Relaxed structures from a DFT study of these cases:
- HfI4 adsorbed on a full inhibitor layer of trimethoxy(propyl)silane (bound by Si(nPr)(OMe)3 → SiC5H13O2* + CH2O* + ½ H2; 2.0 per nm²) on bare W(110)
- the reaction HfI4 → HfI3* + I* at a full inhibitor layer of trimethoxy(propyl)silane (bound by Si(nPr)(OMe)3 → SiC5H13O2* + CH2O* + ½ H2; 2.0 per nm²) on bare W(110)
- the reaction [CH2O]* + HfI4 → I* + [CH2O]HfI3* at a full inhibitor layer of trimethoxy(propyl)silane (bound by Si(nPr)(OMe)3 → SiC5H13O2* + CH2O* + ½ H2; 2.0 per nm²) on bare W(110)
- HfI4 adsorbed on a full inhibitor layer of trimethoxy(propyl)silane (bound by Si(nPr)(OMe)3 → SiC5H13O2* + CH2O* + ½ H2; 2.0 per nm²), less one molecule per cell, on bare W(110)
- the reaction HfI4 → HfI3* + I* at a full inhibitor layer of trimethoxy(propyl)silane (bound by Si(nPr)(OMe)3 → SiC5H13O2* + CH2O* + ½ H2; 2.0 per nm²), less one molecule per cell, on bare W(110)

They can include metastable forms and reference structures, such as a clean host or a free molecule. Learned potentials proposed many of the starting structures, and made any amorphous part.

A slab (C18H45HfI4O9Si3W84), relaxed in r2SCAN+rVV10 with the first 42 atoms held:
164
Lattice="12.9382 0 0 -5.9863 11.47 0 0 0 30" pbc="T T F"
W 3.862 0.273 6
W 11.586 0.819 6
W 6.373 1.365 6
W 1.159 1.912 6
W 8.883 2.458 6
W 3.669 3.004 6
W -1.545 3.55 6
W 6.179 4.096 6
W 0.965 4.643 6
W 8.69 5.189 6
W 3.476 5.735 6
W -1.738 6.281 6
W 5.986 6.827 6
W 0.772 7.374 6
W 8.497 7.92 6
W 3.283 8.466 6
W -1.931 9.012 6
W 5.793 9.558 6
W 0.579 10.104 6
W -4.635 10.651 6
W 3.09 11.197 6
W 0 0 8.235
W 7.724 0.546 8.235
W 2.51 1.092 8.235
W 10.235 1.639 8.235
W 5.021 2.185 8.235
W -0.193 2.731 8.235
W 7.531 3.277 8.235
W 2.317 3.823 8.235
W 10.042 4.37 8.235
W 4.828 4.916 8.235
W -0.386 5.462 8.235
W 7.338 6.008 8.235
W 2.124 6.554 8.235
W -3.09 7.101 8.235
W 4.635 7.647 8.235
W -0.579 8.193 8.235
W 7.145 8.739 8.235
W 1.931 9.285 8.235
W -3.283 9.832 8.235
W 4.441 10.378 8.235
W -0.772 10.924 8.235
W 5.992 6.83 10.434
W -4.601 10.643 10.438
W 3.869 0.279 10.456
W 11.603 0.81 10.455
W 6.376 1.374 10.48
W 1.15 1.916 10.488
W 8.862 2.465 10.465
W 3.657 2.997 10.46
W -1.554 3.523 10.489
W 6.17 4.117 10.47
W 0.958 4.647 10.463
W 8.701 5.195 10.509
W 3.474 5.733 10.487
W -1.741 6.274 10.475
W 0.793 7.383 10.473
W 8.489 7.898 10.469
W 3.267 8.468 10.5
W -1.928 8.99 10.464
W 5.778 9.56 10.471
W 0.582 10.113 10.475
W 3.092 11.193 10.489
W 5.026 2.23 12.603
W 4.808 4.928 12.621
W -0.359 5.404 12.564
W -0.571 8.223 12.638
W 7.191 8.737 12.63
W -3.269 9.834 12.574
W -0.815 10.871 12.623
W -5.949 11.398 12.576
W 7.723 0.555 12.67
W 2.497 1.051 12.724
W 10.174 1.619 12.683
W -0.221 2.72 12.705
W 7.495 3.334 12.661
W 2.285 3.774 12.702
W 10.101 4.382 12.668
W 7.324 6.038 12.711
W 2.111 6.486 12.741
W 4.609 7.671 12.66
W 1.943 9.301 12.715
W 4.489 10.388 12.697
W -3.033 7.155 12.804
O 11.596 1.713 14.284
C 11.687 0.275 14.351
O 8.489 6.518 14.423
C 7.398 7.398 14.498
H -0.607 7.799 14.525
C -1.74 7.568 14.597
H 12.758 0.024 14.658
H 7.727 8.47 14.679
Si 9.15 2.583 14.809
O 7.587 3.27 14.845
I 5.845 0.777 14.904
O 2.522 1.112 14.863
O 10.028 4.041 14.932
O 2.292 6.57 14.936
Si 3.497 7.82 14.872
O 2.41 9.181 14.914
H -1.688 6.56 15.006
Si 2.237 2.81 15.08
H 5.109 11.354 15.184
H 6.238 4.713 15.338
H 6.693 7.103 15.276
H -2.914 10.744 15.544
H 0.829 5.371 15.692
H 0.534 9.406 15.747
C 7.048 4.166 15.82
H 0.502 7.112 15.844
O -2.096 8.398 15.75
C 2.427 0.103 15.855
H -0.065 3.404 15.923
H 4.119 5.042 15.893
C 1.275 6.346 15.899
H -4.587 11.207 15.935
H -1.411 4.91 16.043
C 1.584 9.517 16.03
H 9.289 0.576 16.148
H 0.306 1.734 16.111
O 3.527 3.071 16.124
C 10.463 4.683 16.12
H 7.81 4.87 16.155
C 0.73 2.736 16.262
H 9.898 5.608 16.267
H 1.76 10.555 16.311
C 9.416 1.63 16.421
C 4.189 7.819 16.638
H 10.478 1.735 16.676
H 6.659 3.584 16.653
C 3.842 4.323 16.675
H 5.004 7.089 16.707
H 2.756 0.51 16.813
H 5.664 9.39 16.76
H 4.024 9.984 16.799
H 1.701 6.351 16.903
H 1.812 8.877 16.884
H 10.314 4.028 16.98
H 3.008 4.744 17.245
C 4.668 9.176 17.162
H 3.412 7.433 17.311
H 7.498 1.756 17.41
H 4.682 4.206 17.364
Hf -2.139 8.65 17.6
C 8.554 1.913 17.656
C 0.984 2.927 17.761
H 8.642 2.961 17.962
H 1.137 3.99 17.979
H 1.911 2.426 18.056
I 8.224 8.842 18.331
H -1.104 2.91 18.366
H -0.313 1.334 18.455
C -0.166 2.407 18.617
I -0.777 10.793 18.551
H 2.804 11.429 18.56
C 4.687 9.214 18.686
C 8.929 1.01 18.825
I -1.029 6.513 18.83
H 9.976 1.146 19.103
H 5.257 8.373 19.089
H 3.669 9.137 19.08
H 5.124 10.138 19.069
H 8.314 1.216 19.704
H 0.019 2.563 19.683

A slab (C18H45HfI4O9Si3W84), relaxed in r2SCAN+rVV10 with the first 42 atoms held:
164
Lattice="12.9382 0 0 -5.9863 11.47 0 0 0 30" pbc="T T F"
W 3.862 0.273 6
W 11.586 0.819 6
W 6.373 1.365 6
W 1.159 1.912 6
W 8.883 2.458 6
W 3.669 3.004 6
W -1.545 3.55 6
W 6.179 4.096 6
W 0.965 4.643 6
W 8.69 5.189 6
W 3.476 5.735 6
W -1.738 6.281 6
W 5.986 6.827 6
W 0.772 7.374 6
W 8.497 7.92 6
W 3.283 8.466 6
W -1.931 9.012 6
W 5.793 9.558 6
W 0.579 10.104 6
W -4.635 10.651 6
W 3.09 11.197 6
W 0 0 8.235
W 7.724 0.546 8.235
W 2.51 1.092 8.235
W 10.235 1.639 8.235
W 5.021 2.185 8.235
W -0.193 2.731 8.235
W 7.531 3.277 8.235
W 2.317 3.823 8.235
W 10.042 4.37 8.235
W 4.828 4.916 8.235
W -0.386 5.462 8.235
W 7.338 6.008 8.235
W 2.124 6.554 8.235
W -3.09 7.101 8.235
W 4.635 7.647 8.235
W -0.579 8.193 8.235
W 7.145 8.739 8.235
W 1.931 9.285 8.235
W -3.283 9.832 8.235
W 4.441 10.378 8.235
W -0.772 10.924 8.235
W 5.993 6.83 10.433
W -4.602 10.644 10.438
W 3.868 0.28 10.456
W 11.602 0.809 10.455
W 6.377 1.375 10.48
W 1.15 1.915 10.488
W 8.862 2.466 10.465
W 3.655 2.996 10.462
W -1.553 3.522 10.49
W 6.17 4.117 10.469
W 0.959 4.647 10.462
W 8.702 5.195 10.508
W 3.474 5.732 10.487
W -1.74 6.274 10.473
W 0.793 7.384 10.473
W 8.489 7.898 10.468
W 3.267 8.468 10.499
W -1.929 8.991 10.463
W 5.778 9.56 10.471
W 0.582 10.114 10.474
W 3.091 11.193 10.488
W 5.025 2.229 12.602
W 4.81 4.927 12.619
W -0.355 5.403 12.564
W -0.569 8.224 12.635
W 7.191 8.736 12.629
W -3.268 9.833 12.574
W -0.816 10.873 12.624
W 6.988 11.397 12.578
W 7.721 0.558 12.667
W 2.494 1.048 12.727
W 10.173 1.62 12.683
W -0.221 2.72 12.705
W 7.495 3.334 12.662
W 2.286 3.771 12.705
W 10.103 4.386 12.667
W 7.328 6.036 12.709
W 2.114 6.486 12.74
W 4.611 7.672 12.658
W 1.942 9.299 12.714
W 4.485 10.389 12.696
W -3.03 7.154 12.804
O 11.592 1.714 14.284
C 11.68 0.275 14.35
O 8.485 6.512 14.423
C 7.395 7.394 14.496
H -0.592 7.79 14.515
C -1.723 7.549 14.589
H 12.752 0.022 14.657
H 7.724 8.465 14.679
Si 9.148 2.593 14.807
O 7.587 3.284 14.844
I 5.845 0.781 14.904
O 2.533 1.109 14.871
O 10.027 4.048 14.928
O 2.309 6.57 14.937
Si 3.507 7.827 14.873
O 2.413 9.184 14.911
H -1.665 6.541 14.995
Si 2.262 2.811 15.091
H 5.102 11.351 15.181
H 6.257 4.749 15.324
H 6.688 7.098 15.271
H -3.087 10.664 15.472
H 0.8 5.423 15.68
C 7.03 4.163 15.823
O -2.071 8.373 15.751
H 0.548 9.44 15.757
C 2.416 0.097 15.859
H 4.139 5.046 15.929
C 1.286 6.375 15.899
H 0.544 7.172 15.859
H 0.261 1.809 16.023
H 0.028 3.511 16.022
H -1.402 4.922 16.016
C 1.601 9.54 16.031
H 9.278 0.589 16.149
O 3.561 3.068 16.125
C 10.477 4.682 16.115
H -4.623 11.345 16.064
H 7.794 4.834 16.219
C 0.766 2.749 16.278
H 9.904 5.598 16.283
H 1.792 10.58 16.299
C 9.411 1.643 16.419
H 6.585 3.565 16.617
C 4.199 7.844 16.64
H 10.473 1.742 16.677
C 3.842 4.319 16.696
H 5.008 7.108 16.719
H 5.69 9.402 16.724
H 2.907 0.43 16.776
H 4.056 10.012 16.751
H 1.714 6.346 16.902
H 1.828 8.908 16.891
H 10.357 4.015 16.97
C 4.693 9.208 17.135
H 2.983 4.727 17.239
H 3.42 7.477 17.322
H 7.49 1.775 17.4
H 4.658 4.204 17.413
C 8.544 1.934 17.649
Hf -2.115 8.604 17.601
C 1.032 2.764 17.786
H 8.63 2.985 17.946
H 1.917 2.167 18.025
H 1.267 3.782 18.114
H -0.401 1.221 18.294
I 8.231 8.69 18.295
H -1.048 2.859 18.402
C -0.159 2.248 18.585
I -0.767 10.749 18.575
H 2.797 11.459 18.567
C 4.714 9.289 18.656
C 8.914 1.042 18.827
I -0.977 6.471 18.813
H 5.16 10.22 19.013
H 9.958 1.184 19.113
H 5.276 8.456 19.086
H 3.697 9.232 19.054
H 8.29 1.249 19.699
H 0.034 2.255 19.661

A slab (C12H30HfI4O6Si2W84), relaxed in r2SCAN+rVV10 with the first 42 atoms held:
139
Lattice="12.9382 0 0 -5.9863 11.47 0 0 0 25" pbc="T T F"
W 3.862 0.273 6
W 11.586 0.819 6
W 6.373 1.365 6
W 1.159 1.912 6
W 8.883 2.458 6
W 3.669 3.004 6
W -1.545 3.55 6
W 6.179 4.096 6
W 0.965 4.643 6
W 8.69 5.189 6
W 3.476 5.735 6
W -1.738 6.281 6
W 5.986 6.827 6
W 0.772 7.374 6
W 8.497 7.92 6
W 3.283 8.466 6
W -1.931 9.012 6
W 5.793 9.558 6
W 0.579 10.104 6
W -4.635 10.651 6
W 3.09 11.197 6
W 0 0 8.235
W 7.724 0.546 8.235
W 2.51 1.092 8.235
W 10.235 1.639 8.235
W 5.021 2.185 8.235
W -0.193 2.731 8.235
W 7.531 3.277 8.235
W 2.317 3.823 8.235
W 10.042 4.37 8.235
W 4.828 4.916 8.235
W -0.386 5.462 8.235
W 7.338 6.008 8.235
W 2.124 6.554 8.235
W -3.09 7.101 8.235
W 4.635 7.647 8.235
W -0.579 8.193 8.235
W 7.145 8.739 8.235
W 1.931 9.285 8.235
W -3.283 9.832 8.235
W 4.441 10.378 8.235
W -0.772 10.924 8.235
W 11.581 0.815 10.439
W 8.883 2.472 10.45
W 0.814 7.375 10.447
W 5.761 9.554 10.445
W 3.856 0.265 10.503
W 6.372 1.358 10.481
W 1.157 1.921 10.465
W 3.681 2.991 10.483
W -1.541 3.542 10.451
W 6.171 4.101 10.491
W 0.973 4.664 10.45
W 8.7 5.203 10.511
W 3.484 5.732 10.492
W -1.723 6.284 10.455
W 6.013 6.808 10.463
W 8.499 7.915 10.498
W 3.271 8.459 10.473
W -1.939 9.012 10.483
W 0.564 10.11 10.479
W -4.642 10.652 10.462
W 3.074 11.187 10.475
W 12.888 0.047 12.586
W 10.248 1.62 12.624
W -0.164 2.766 12.588
W -0.351 5.447 12.595
W -0.528 8.13 12.588
W 7.063 8.795 12.585
W 4.416 10.347 12.65
W 7.696 0.583 12.651
W 2.416 1.063 12.709
W 4.984 2.115 12.716
W 7.516 3.293 12.669
W 2.367 3.804 12.689
W 10.115 4.335 12.691
W 4.854 4.913 12.67
W 7.394 6.068 12.726
W 2.139 6.5 12.738
W -2.985 7.107 12.721
W 4.597 7.668 12.673
W 1.92 9.336 12.697
W -3.369 9.813 12.714
W -0.813 10.918 12.684
O 8.574 7.111 14.292
O -1.932 10.014 14.323
C 8.356 8.533 14.374
C -1.707 8.601 14.387
H -0.596 8.445 14.622
H 7.256 8.687 14.651
O 2.181 9.151 14.836
O 2.416 1.099 14.887
O 4.666 2.261 14.883
Hf 8.986 2.559 14.922
Si 2.992 2.751 14.878
Si 3.43 7.922 14.87
I 11.231 0.314 15.014
O 2.317 6.592 14.951
I 6.66 4.623 15.055
H -2.219 8.149 15.241
H -4.07 8.94 15.25
I -2.186 4.711 15.499
H -4.685 10.971 15.486
H 0.631 10.247 15.597
H 4.682 0.368 15.74
H 6.24 1.222 15.666
H 0.464 7.168 15.706
H 0.844 5.434 15.752
C 1.857 0.321 15.937
C 5.173 1.338 15.85
C 1.255 6.435 15.885
C 1.6 9.869 15.924
H 6.12 7.608 15.986
H 2.238 10.71 16.201
H 1.171 0.926 16.533
H 3.566 5.226 16.532
C 4.139 8.198 16.603
H -3.334 11.395 16.575
C 2.673 3.267 16.673
H 1.62 3.569 16.749
H 4.226 9.291 16.68
H 1.477 9.21 16.786
H 5.024 1.74 16.855
H 1.642 6.549 16.9
C 5.505 7.575 16.892
H 5.382 6.514 17.123
H 4.615 4.017 17.22
C 3.579 4.372 17.214
H 2.771 2.381 17.314
H 3.419 7.91 17.38
I 8.515 1.841 17.628
H 6.413 9.318 17.801
C 6.242 8.263 18.034
H 7.211 7.796 18.223
C 3.201 4.812 18.624
H 2.166 5.158 18.666
H 3.845 5.621 18.978
H 5.662 8.224 18.959
H 3.293 3.982 19.328

A slab (C12H30HfI4O6Si2W84), relaxed in r2SCAN+rVV10 with the first 42 atoms held:
139
Lattice="12.9382 0 0 -5.9863 11.47 0 0 0 25" pbc="T T F"
W 3.862 0.273 6
W 11.586 0.819 6
W 6.373 1.365 6
W 1.159 1.912 6
W 8.883 2.458 6
W 3.669 3.004 6
W -1.545 3.55 6
W 6.179 4.096 6
W 0.965 4.643 6
W 8.69 5.189 6
W 3.476 5.735 6
W -1.738 6.281 6
W 5.986 6.827 6
W 0.772 7.374 6
W 8.497 7.92 6
W 3.283 8.466 6
W -1.931 9.012 6
W 5.793 9.558 6
W 0.579 10.104 6
W -4.635 10.651 6
W 3.09 11.197 6
W 0 0 8.235
W 7.724 0.546 8.235
W 2.51 1.092 8.235
W 10.235 1.639 8.235
W 5.021 2.185 8.235
W -0.193 2.731 8.235
W 7.531 3.277 8.235
W 2.317 3.823 8.235
W 10.042 4.37 8.235
W 4.828 4.916 8.235
W -0.386 5.462 8.235
W 7.338 6.008 8.235
W 2.124 6.554 8.235
W -3.09 7.101 8.235
W 4.635 7.647 8.235
W -0.579 8.193 8.235
W 7.145 8.739 8.235
W 1.931 9.285 8.235
W -3.283 9.832 8.235
W 4.441 10.378 8.235
W -0.772 10.924 8.235
W 8.875 2.462 10.444
W 6.005 6.818 10.44
W -4.632 10.658 10.425
W 3.867 0.282 10.491
W 11.577 0.83 10.469
W 6.377 1.356 10.46
W 1.155 1.923 10.484
W 3.675 2.996 10.478
W -1.539 3.547 10.492
W 6.175 4.101 10.477
W 0.963 4.652 10.469
W 8.699 5.201 10.489
W 3.485 5.729 10.486
W -1.751 6.282 10.48
W 0.802 7.362 10.466
W 8.497 7.914 10.484
W 3.269 8.455 10.483
W -1.937 9.003 10.474
W 5.783 9.565 10.462
W 0.564 10.094 10.473
W 3.082 11.181 10.468
W 7.72 0.528 12.585
W 10.209 1.603 12.613
W 7.55 3.246 12.626
W 4.829 4.936 12.639
W 4.605 7.666 12.636
W -0.548 8.118 12.617
W 7.175 8.768 12.621
W -3.312 9.847 12.63
W 4.442 10.349 12.637
W -5.967 11.447 12.586
W 2.466 1.102 12.689
W 5.059 2.164 12.704
W -0.168 2.769 12.731
W 2.349 3.828 12.701
W 10.037 4.392 12.651
W -0.357 5.422 12.706
W 7.329 6.019 12.703
W 1.921 9.311 12.701
W -0.779 10.93 12.651
W 2.134 6.511 12.776
W -3.057 7.167 12.758
C -1.941 8.647 14.327
O -2.024 10.082 14.254
O 8.482 6.6 14.379
C 7.362 7.421 14.469
H -0.839 8.407 14.597
H 7.646 8.519 14.627
O 4.912 2.274 14.841
Si 3.234 2.778 14.836
O 2.394 9.285 14.835
I 11.821 1.05 14.884
O 2.546 1.2 14.926
Si 3.538 7.963 14.851
O 2.379 6.693 14.987
I 8.728 3.531 15.223
Hf -1.42 4.236 15.155
H -2.475 8.27 15.2
H 6.695 7.11 15.272
H 5.061 0.307 15.496
H -4.356 10.985 15.641
H 6.513 1.325 15.683
H 4.387 5.2 15.733
H 5.768 9.573 15.706
C 5.426 1.302 15.759
H 0.61 7.429 15.802
H 0.735 10.01 15.812
H 2.16 11.085 15.801
H 0.871 5.681 15.914
C 1.823 10.048 15.897
C 2.217 0.348 16.03
C 1.359 6.655 15.978
C 3.141 3.604 16.518
C 4.391 8.135 16.528
H -2.863 11.425 16.494
H 2.131 3.999 16.623
H 5.054 7.271 16.632
C 5.211 9.422 16.64
H 6.048 3.629 16.71
C 4.173 4.727 16.704
H 4.537 10.282 16.724
H 1.63 0.914 16.757
H 5.116 1.562 16.773
I -2.119 6.337 16.928
H 2.138 9.642 16.859
H 1.798 6.764 16.973
H 3.234 2.854 17.315
C 5.485 4.308 17.349
H 3.721 5.51 17.319
H 3.684 8.059 17.363
H 6.126 5.175 17.534
I -0.371 3.111 17.62
H 6.917 8.615 17.704
C 6.186 9.422 17.81
H 6.732 10.367 17.872
H 5.314 3.814 18.31
H 5.666 9.275 18.759

A slab (C12H30HfI4O6Si2W84), relaxed in r2SCAN+rVV10 with the first 42 atoms held:
139
Lattice="12.9382 0 0 -5.9863 11.47 0 0 0 25" pbc="T T F"
W 3.862 0.273 6
W 11.586 0.819 6
W 6.373 1.365 6
W 1.159 1.912 6
W 8.883 2.458 6
W 3.669 3.004 6
W -1.545 3.55 6
W 6.179 4.096 6
W 0.965 4.643 6
W 8.69 5.189 6
W 3.476 5.735 6
W -1.738 6.281 6
W 5.986 6.827 6
W 0.772 7.374 6
W 8.497 7.92 6
W 3.283 8.466 6
W -1.931 9.012 6
W 5.793 9.558 6
W 0.579 10.104 6
W -4.635 10.651 6
W 3.09 11.197 6
W 0 0 8.235
W 7.724 0.546 8.235
W 2.51 1.092 8.235
W 10.235 1.639 8.235
W 5.021 2.185 8.235
W -0.193 2.731 8.235
W 7.531 3.277 8.235
W 2.317 3.823 8.235
W 10.042 4.37 8.235
W 4.828 4.916 8.235
W -0.386 5.462 8.235
W 7.338 6.008 8.235
W 2.124 6.554 8.235
W -3.09 7.101 8.235
W 4.635 7.647 8.235
W -0.579 8.193 8.235
W 7.145 8.739 8.235
W 1.931 9.285 8.235
W -3.283 9.832 8.235
W 4.441 10.378 8.235
W -0.772 10.924 8.235
W 11.581 0.82 10.447
W 0.813 7.374 10.446
W 5.762 9.557 10.434
W 3.86 0.263 10.502
W 6.37 1.36 10.485
W 1.159 1.917 10.47
W 8.881 2.47 10.458
W 3.678 2.991 10.48
W -1.542 3.538 10.461
W 6.168 4.103 10.487
W 0.969 4.658 10.454
W 8.699 5.206 10.503
W 3.481 5.731 10.488
W -1.723 6.281 10.45
W 6.014 6.808 10.461
W 8.499 7.918 10.5
W 3.265 8.457 10.463
W -1.94 9.01 10.485
W 0.564 10.114 10.484
W -4.645 10.649 10.457
W 3.073 11.196 10.477
W 12.869 0.007 12.589
W -0.151 2.769 12.629
W -0.356 5.436 12.593
W 4.597 7.671 12.642
W -0.518 8.123 12.585
W 7.056 8.821 12.607
W 4.408 10.348 12.606
W 7.726 0.585 12.687
W 2.44 1.057 12.688
W 10.237 1.607 12.662
W 4.988 2.112 12.72
W 7.505 3.307 12.663
W 2.368 3.798 12.692
W 10.089 4.361 12.672
W 4.844 4.905 12.671
W 7.385 6.071 12.711
W 2.134 6.492 12.737
W -2.982 7.113 12.723
W 1.922 9.322 12.689
W -3.374 9.822 12.72
W -0.796 10.911 12.685
O 8.544 7.118 14.269
O -1.93 9.979 14.306
C 8.318 8.531 14.392
C -1.736 8.557 14.371
H -0.627 8.38 14.606
H 7.23 8.67 14.703
Si 3.454 7.894 14.84
O 2.291 9.191 14.838
O 2.35 1.111 14.89
O 4.653 2.248 14.894
Hf 8.953 2.593 14.932
Si 2.98 2.736 14.883
I 11.917 1.387 14.973
O 2.319 6.595 14.956
I 6.602 4.659 15.063
H -2.242 8.127 15.24
H -4.074 8.932 15.248
I -2.36 4.869 15.489
H 4.911 0.325 15.639
H -4.687 10.968 15.568
H 0.782 5.507 15.742
H 5.511 9.67 15.686
H 6.276 1.442 15.846
H 0.522 7.263 15.77
H 0.539 9.656 15.834
C 2.066 0.182 15.934
C 5.19 1.355 15.871
C 1.264 6.472 15.905
C 1.614 9.836 15.916
H 1.801 10.908 15.852
H -3.027 11.086 16.204
C 4.315 8.072 16.508
H 3.617 5.224 16.558
H 5.073 7.28 16.551
C 4.993 9.442 16.628
C 2.653 3.294 16.664
H 1.613 3.643 16.704
H 4.237 10.227 16.739
H 1.678 0.713 16.804
H 4.832 1.636 16.865
H 1.677 6.522 16.914
H 1.986 9.459 16.87
H 4.614 3.97 17.242
C 3.592 4.361 17.228
H 2.69 2.417 17.322
H 3.644 7.897 17.359
I 8.698 1.678 17.592
H 6.788 8.798 17.659
C 5.985 9.53 17.78
H 6.434 10.525 17.841
C 3.214 4.792 18.639
H 2.191 5.177 18.677
H 5.496 9.329 18.737
H 3.883 5.571 19.013
H 3.265 3.948 19.331

A slab (C12H30O6Si2W84), relaxed in r2SCAN+rVV10 with the first 42 atoms held:
134
Lattice="12.9382 0 0 -5.9863 11.47 0 0 0 27.5" pbc="T T F"
W 3.862 0.273 6
W 11.586 0.819 6
W 6.373 1.365 6
W 1.159 1.912 6
W 8.883 2.458 6
W 3.669 3.004 6
W -1.545 3.55 6
W 6.179 4.096 6
W 0.965 4.643 6
W 8.69 5.189 6
W 3.476 5.735 6
W -1.738 6.281 6
W 5.986 6.827 6
W 0.772 7.374 6
W 8.497 7.92 6
W 3.283 8.466 6
W -1.931 9.012 6
W 5.793 9.558 6
W 0.579 10.104 6
W -4.635 10.651 6
W 3.09 11.197 6
W 0 0 8.235
W 7.724 0.546 8.235
W 2.51 1.092 8.235
W 10.235 1.639 8.235
W 5.021 2.185 8.235
W -0.193 2.731 8.235
W 7.531 3.277 8.235
W 2.317 3.823 8.235
W 10.042 4.37 8.235
W 4.828 4.916 8.235
W -0.386 5.462 8.235
W 7.338 6.008 8.235
W 2.124 6.554 8.235
W -3.09 7.101 8.235
W 4.635 7.647 8.235
W -0.579 8.193 8.235
W 7.145 8.739 8.235
W 1.931 9.285 8.235
W -3.283 9.832 8.235
W 4.441 10.378 8.235
W -0.772 10.924 8.235
W 0.97 4.661 10.449
W 0.812 7.37 10.447
W 5.761 9.558 10.437
W 3.856 0.265 10.511
W 11.572 0.822 10.459
W 6.368 1.354 10.471
W 1.16 1.921 10.469
W 8.88 2.465 10.467
W 3.679 2.99 10.482
W -1.543 3.546 10.467
W 6.178 4.1 10.484
W 8.707 5.209 10.495
W 3.492 5.733 10.493
W -1.723 6.287 10.456
W 6.021 6.817 10.458
W 8.503 7.925 10.502
W 3.265 8.459 10.466
W -1.942 9.008 10.494
W 0.558 10.107 10.477
W -4.649 10.653 10.467
W 3.073 11.194 10.473
W 12.898 0.026 12.596
W 7.709 0.56 12.607
W 10.222 1.626 12.644
W -0.199 2.727 12.632
W 7.582 3.301 12.617
W 10.086 4.35 12.622
W -0.361 5.424 12.594
W 4.62 7.671 12.646
W -0.525 8.125 12.59
W 7.078 8.814 12.623
W 4.444 10.398 12.614
W 2.43 1.072 12.716
W 5.045 2.168 12.707
W 2.345 3.826 12.678
W 4.851 4.943 12.651
W 7.375 6.008 12.699
W 2.128 6.507 12.739
W -2.981 7.077 12.745
W 1.922 9.324 12.68
W -3.378 9.823 12.729
W -0.818 10.913 12.681
O 8.504 6.99 14.296
O -1.96 9.966 14.317
C 8.266 8.404 14.425
C -1.736 8.544 14.393
H -0.632 8.393 14.645
H 7.18 8.538 14.735
Si 3.117 2.796 14.821
Si 3.467 7.959 14.824
O 2.277 9.238 14.828
O 2.555 1.127 14.932
O 4.805 2.359 14.858
O 2.32 6.664 14.963
H -2.252 8.103 15.251
H -4.107 8.826 15.26
H -4.828 11.206 15.485
H 4.963 0.49 15.746
H 0.617 1.418 15.652
H 6.458 1.471 15.659
H 0.635 5.735 15.656
H 5.521 9.768 15.676
H 0.707 10.18 15.749
H 2.244 11.082 15.745
C 1.471 0.741 15.776
C 5.383 1.494 15.842
C 1.271 6.581 15.923
H 0.672 7.496 15.926
C 1.79 10.091 15.858
H 3.801 5.371 16.279
H 5.077 7.329 16.509
C 4.341 8.142 16.488
C 2.897 3.445 16.586
C 5.069 9.485 16.636
H 1.881 3.833 16.713
H 4.939 4.146 16.75
H 1.805 0.739 16.817
H 5.179 1.895 16.838
H 2.04 9.673 16.836
C 3.928 4.517 16.947
H 1.706 6.425 16.914
H 4.35 10.279 16.858
H 2.989 2.599 17.281
H 3.672 7.969 17.342
H 6.912 8.716 17.475
C 6.148 9.461 17.712
H 6.64 10.432 17.806
C 3.836 4.963 18.402
H 2.842 5.353 18.637
H 4.566 5.744 18.629
H 5.729 9.202 18.688
H 4.021 4.125 19.079
